Relaxed point defects in Pt3PbSn5 (Imm2)

Each is one defect in a periodic cell, named by the atoms that it adds and removes. Nearby atoms may have rearranged, and its site needn't be the most stable one. Unless it was free, the lattice is the bulk crystal's, which may come from another functional.

One interstitial H atom (HPb4Pt12Sn20), relaxed in PBEsol with the lattice free:
37
Lattice="0 13.9349 -6.6567 -4.572 -13.8875 0.1007 0.0002 27.7751 -0.2012" pbc="T T T"
Pt -4.557 18.487 -6.651
Pt -0.01 18.487 -6.651
Pt -4.565 13.98 -6.513
Pt -0.002 13.98 -6.513
Sn -2.284 23.521 -5.421
Sn -2.284 9.289 -5.082
Sn -4.519 11.665 -5.037
Sn -0.048 11.665 -5.037
Sn -4.571 16.274 -4.989
Sn -2.284 18.521 -4.979
Pb -4.548 20.914 -4.989
Pb -0.019 20.913 -4.989
Sn -2.283 27.829 -5.038
Sn -4.568 2.387 -4.889
Sn -2.284 4.691 -4.898
Sn -2.284 13.956 -4.932
H -2.283 21.973 -4.189
Pt -2.283 25.437 -3.534
Pt -2.284 11.536 -3.435
Pt -2.284 16.272 -3.383
Pt -2.284 2.422 -3.311
Pt -2.284 6.904 -3.177
Pt -2.283 20.658 -3.137
Sn -2.284 9.286 -1.856
Sn -2.283 23.183 -1.884
Sn -0.005 25.501 -1.864
Sn -0.009 30.087 -1.827
Sn -4.562 -2.274 -1.663
Pb -2.283 13.894 -1.684
Pb -2.284 0.023 -1.594
Sn -4.558 2.312 -1.626
Sn -2.284 4.612 -1.612
Sn -4.55 6.91 -1.554
Sn -0.017 6.91 -1.554
Sn -2.283 18.419 -1.649
Pt -0.015 23.256 -0.28
Pt -4.552 -4.519 -0.079
